Relaxed structures: Fd-3m La2Zr2O7(110) on Fm-3m CdF2(110)

1 cell of La2Zr2O7(110) on 4 of CdF2(110), with [1-10] along [1-10]; the film is strained by −0.2% and −0.2% in the plane and +0.4% along its normal. The learned potential PET-MAD placed the film on the substrate, for up to three pairs of terminations. DFT then relaxed up to 6 Å on each side of the interface, with the rest of the substrate held and the rest of the film rigid, and the same atoms of each slab alone.

The interface (40 Cd, 80 F, 20 La, 70 O and 20 Zr atoms), relaxed in r2SCAN+rVV10:
230
Lattice="7.6063 0 0 0 10.7569 0 0 0 51.84" pbc="T T F"
F 0.003 1.417 6.817
F 3.806 1.417 6.817
F 3.801 3.964 6.811
F 7.604 3.964 6.811
F 0.003 6.795 6.817
F 3.806 6.795 6.817
F 3.801 9.342 6.811
F 7.604 9.342 6.811
Cd 1.903 2.69 7.008
Cd 5.706 2.69 7.008
Cd 1.903 8.069 7.008
Cd 5.706 8.069 7.008
Cd 3.802 -0.001 8.658
Cd 7.606 -0.001 8.658
Cd 3.802 5.378 8.658
Cd 7.606 5.378 8.658
F 1.902 1.318 8.79
F 5.705 1.318 8.79
F 1.9 4.059 8.794
F 5.703 4.059 8.794
F 1.902 6.697 8.79
F 5.705 6.697 8.79
F 1.9 9.437 8.794
F 5.703 9.437 8.794
F 3.802 1.342 10.639
F 7.605 1.342 10.639
F 3.801 4.034 10.638
F 7.604 4.034 10.638
F 3.802 6.721 10.639
F 7.605 6.721 10.639
F 3.801 9.412 10.638
F 7.604 9.412 10.638
Cd 1.901 2.689 10.674
Cd 5.704 2.689 10.674
Cd 1.901 8.067 10.674
Cd 5.704 8.067 10.674
Cd 0 0 12.54
Cd 3.803 0 12.54
F 1.902 1.345 12.54
F 5.705 1.345 12.54
F 1.902 4.034 12.54
F 5.705 4.034 12.54
Cd 0 5.379 12.54
Cd 3.803 5.379 12.54
F 1.902 6.723 12.54
F 5.705 6.723 12.54
F 1.902 9.412 12.54
F 5.705 9.412 12.54
F 0 1.345 14.441
F 3.803 1.345 14.441
Cd 1.902 2.689 14.441
Cd 5.705 2.689 14.441
F 0 4.034 14.441
F 3.803 4.034 14.441
F 0 6.723 14.441
F 3.803 6.723 14.441
Cd 1.902 8.068 14.441
Cd 5.705 8.068 14.441
F 0 9.412 14.441
F 3.803 9.412 14.441
Cd 0 0 16.343
Cd 3.803 0 16.343
F 1.902 1.345 16.343
F 5.705 1.345 16.343
F 1.902 4.034 16.343
F 5.705 4.034 16.343
Cd 0 5.379 16.343
Cd 3.803 5.379 16.343
F 1.902 6.723 16.343
F 5.705 6.723 16.343
F 1.902 9.412 16.343
F 5.705 9.412 16.343
F 0 1.345 18.244
F 3.803 1.345 18.244
Cd 1.902 2.689 18.244
Cd 5.705 2.689 18.244
F 0 4.034 18.244
F 3.803 4.034 18.244
F 0 6.723 18.244
F 3.803 6.723 18.244
Cd 1.902 8.068 18.244
Cd 5.705 8.068 18.244
F 0 9.412 18.244
F 3.803 9.412 18.244
Cd 3.81 0.053 20.122
Cd 7.599 0.053 20.122
F 1.902 6.67 20.083
F 5.704 6.68 20.105
F 1.901 9.448 20.072
F 5.704 9.434 20.079
F 1.901 1.374 20.181
F 5.704 1.372 20.165
F 1.902 4.007 20.217
F 5.705 4.007 20.203
Cd 3.808 5.327 20.154
Cd 7.601 5.327 20.154
Cd 1.901 8.059 21.861
Cd 5.704 8.057 21.892
F 3.804 9.414 21.927
F 7.604 9.415 21.927
F 0.02 6.713 22.006
F 3.782 6.712 22.006
F 3.823 1.389 22.063
F 7.586 1.389 22.062
F 3.822 4.044 22.144
F 7.587 4.043 22.144
Cd 1.901 2.706 22.204
Cd 5.704 2.726 22.26
F 1.9 9.332 23.731
F 5.704 6.718 23.8
F 5.705 9.349 23.754
Cd 0 10.746 23.829
Cd 3.802 10.746 23.829
F 1.9 6.904 23.886
F 1.901 1.256 23.992
F 1.901 4.174 24.043
Cd 0.039 5.421 23.984
Cd 3.763 5.421 23.985
F 5.704 1.245 24.057
F 5.704 4.168 24.18
Zr 1.9 8.254 25.642
O 0.2 9.502 25.666
O 3.601 9.502 25.665
La 5.703 8.04 25.799
O 0.291 6.646 25.963
O 3.509 6.645 25.963
O 1.902 8.651 27.631
La 3.839 0.125 27.686
La 7.563 0.127 27.685
O 5.702 1.629 27.715
O 1.9 4.774 27.727
O 5.703 6.319 27.655
O 5.703 9.393 27.71
O 1.899 1.3 27.769
Zr 0.065 5.637 27.793
Zr 3.734 5.637 27.793
O 4.161 4.122 29.1
O 7.245 4.121 29.1
O 0.281 6.843 29.334
O 3.518 6.843 29.334
La 1.9 2.796 29.449
Zr 5.703 2.715 29.472
Zr 1.9 8.235 29.619
La 5.702 8.233 29.635
O 0.335 9.532 29.883
O 3.464 9.533 29.883
O 4.115 1.473 29.961
O 7.289 1.472 29.962
Zr 3.8 0.097 31.495
Zr 7.604 0.093 31.495
O 1.899 0.965 31.499
O 5.703 3.647 31.495
O 1.9 4.123 31.496
La 3.8 5.474 31.495
La 7.603 5.471 31.495
O 5.702 6.822 31.494
O 1.898 7.296 31.494
O 5.702 9.982 31.491
O 4.123 1.438 33.083
O 7.282 1.438 33.083
O 0.319 9.509 33.084
O 3.479 9.506 33.081
La 1.899 2.784 33.409
Zr 5.704 2.783 33.408
Zr 1.898 8.162 33.407
La 5.702 8.162 33.407
O 4.127 4.133 33.733
O 7.281 4.13 33.734
O 0.317 6.814 33.73
O 3.478 6.816 33.733
La 3.8 0.092 35.321
La 7.603 0.095 35.322
O 1.899 1.443 35.321
O 5.701 1.918 35.32
O 1.898 4.604 35.317
Zr 3.801 5.472 35.321
Zr 7.604 5.475 35.321
O 5.702 6.343 35.325
O 1.9 9.026 35.321
O 5.703 9.502 35.322
O 4.122 4.13 36.91
O 7.282 4.128 36.907
O 0.32 6.816 36.909
O 3.479 6.816 36.909
La 1.899 2.784 37.233
Zr 5.701 2.784 37.233
Zr 1.901 8.161 37.234
La 5.702 8.162 37.235
O 4.12 1.436 37.556
O 7.282 1.438 37.559
O 0.324 9.511 37.559
O 3.478 9.508 37.56
Zr 3.8 0.097 39.147
Zr 7.604 0.093 39.147
O 5.703 3.647 39.147
O 1.9 4.123 39.148
La 3.8 5.474 39.148
La 7.603 5.471 39.147
O 5.702 6.822 39.147
O 1.898 7.296 39.146
O 5.702 9.982 39.143
O 1.899 0.965 39.151
O 4.13 1.443 40.688
O 7.273 1.445 40.685
O 0.301 9.492 40.714
O 3.496 9.491 40.71
Zr 1.898 8.24 40.974
La 5.7 8.29 40.959
Zr 5.703 2.709 41.185
La 1.897 2.776 41.195
O 0.304 6.852 41.348
O 3.492 6.854 41.349
O 4.146 4.116 41.489
O 7.258 4.115 41.491
O 1.897 1.293 42.903
Zr 0.094 5.619 42.874
Zr 3.705 5.617 42.873
O 1.903 9.036 42.888
La 3.824 0.1 43.041
La 7.58 0.1 43.045
O 5.701 1.616 42.961
O 1.899 4.678 42.951
O 5.7 9.258 43.004
O 5.704 6.128 43.178
O 0.413 6.812 44.49
O 3.388 6.813 44.49
Zr 1.899 8.348 44.721
La 5.7 7.982 44.822
O 0.199 9.463 45.045
O 3.601 9.465 45.05

The strained slab of Fd-3m La2Zr2O7(110) alone (20 La, 70 O and 20 Zr atoms), relaxed in r2SCAN+rVV10:
110
Lattice="7.6063 0 0 0 10.7569 0 0 0 33.6" pbc="T T F"
O 0.187 9.45 7.082
O 3.609 9.452 7.081
La 5.7 8.007 7.3
Zr 1.899 8.355 7.396
O 0.41 6.81 7.626
O 3.387 6.808 7.625
O 5.701 6.137 8.938
La 3.823 0.112 9.083
La 7.579 0.111 9.085
O 5.701 9.302 9.125
O 1.898 1.319 9.185
O 5.702 1.642 9.152
O 1.898 4.676 9.164
Zr 0.091 5.614 9.24
Zr 3.705 5.613 9.241
O 1.898 9.04 9.226
O 4.142 4.121 10.638
O 7.261 4.121 10.637
O 0.296 6.86 10.762
O 3.5 6.86 10.763
Zr 5.702 2.719 10.937
La 1.898 2.774 10.932
Zr 1.899 8.24 11.145
La 5.701 8.276 11.152
O 4.124 1.443 11.419
O 7.279 1.442 11.42
O 0.306 9.496 11.407
O 3.489 9.497 11.406
Zr 3.799 0.098 12.975
Zr 7.603 0.094 12.975
O 1.898 0.965 12.979
O 5.702 3.648 12.975
O 1.899 4.124 12.976
La 3.799 5.475 12.976
La 7.602 5.472 12.975
O 5.701 6.822 12.975
O 1.897 7.297 12.974
O 5.701 9.983 12.971
O 4.122 1.439 14.563
O 7.281 1.439 14.563
O 0.318 9.509 14.564
O 3.478 9.507 14.561
La 1.898 2.785 14.889
Zr 5.703 2.784 14.888
Zr 1.897 8.163 14.887
La 5.701 8.163 14.887
O 4.126 4.134 15.213
O 7.28 4.131 15.214
O 0.316 6.815 15.21
O 3.477 6.817 15.213
La 3.799 0.093 16.801
La 7.602 0.096 16.802
O 1.898 1.444 16.8
O 5.7 1.919 16.8
O 1.897 4.605 16.797
Zr 3.8 5.473 16.801
Zr 7.603 5.476 16.801
O 5.701 6.344 16.805
O 1.899 9.027 16.801
O 5.702 9.502 16.802
O 4.121 4.131 18.39
O 7.281 4.128 18.387
O 0.319 6.817 18.389
O 3.478 6.817 18.389
La 1.898 2.785 18.713
Zr 5.7 2.785 18.713
Zr 1.9 8.162 18.714
La 5.701 8.163 18.715
O 4.119 1.437 19.036
O 7.281 1.439 19.039
O 0.323 9.512 19.039
O 3.477 9.509 19.04
Zr 3.799 0.098 20.627
Zr 7.603 0.094 20.627
O 1.898 0.965 20.631
O 5.702 3.648 20.627
O 1.899 4.124 20.628
La 3.799 5.475 20.628
La 7.602 5.472 20.627
O 5.701 6.822 20.627
O 1.897 7.297 20.626
O 5.701 9.983 20.623
O 4.129 1.444 22.168
O 7.272 1.446 22.165
O 0.3 9.493 22.194
O 3.495 9.492 22.19
La 5.699 8.291 22.439
Zr 1.897 8.241 22.454
Zr 5.702 2.71 22.665
La 1.896 2.777 22.675
O 0.303 6.853 22.828
O 3.491 6.855 22.829
O 4.145 4.117 22.969
O 7.257 4.116 22.971
O 1.896 1.294 24.383
O 5.7 1.617 24.441
O 1.898 4.679 24.431
Zr 0.093 5.62 24.355
Zr 3.704 5.618 24.353
O 1.902 9.037 24.368
La 3.823 0.101 24.521
La 7.579 0.1 24.525
O 5.699 9.259 24.484
O 5.703 6.129 24.658
O 0.412 6.812 25.97
O 3.387 6.814 25.97
Zr 1.898 8.348 26.201
La 5.699 7.983 26.303
O 0.198 9.464 26.525
O 3.6 9.466 26.53
